Relaxed structures: NiSb3 with Zn on 1 of 8 Ni sites

The cell and atoms relaxed within their starting symmetry. The learned potential PET-MAD chose the sites of any additives.

The crystal (Ni7Sb24Zn), relaxed in r2SCAN:
{"group": "R-3", "cell": {"a": 13.104, "c": 15.972}, "sites": [["Ni", "3a", 0, 0, 0], ["Ni", "9d", 0, 0.5, 0.5], ["Ni", "9e", 0, 0.5, 0], ["Sb", "18f", 0.0065, 0.8344, 0.0847], ["Sb", "18f", 0.0085, 0.8251, 0.5874], ["Sb", "18f", 0.0544, 0.4487, 0.3569], ["Sb", "18f", 0.0571, 0.4486, 0.8572], ["Zn", "3b", 0, 0, 0.5]]}
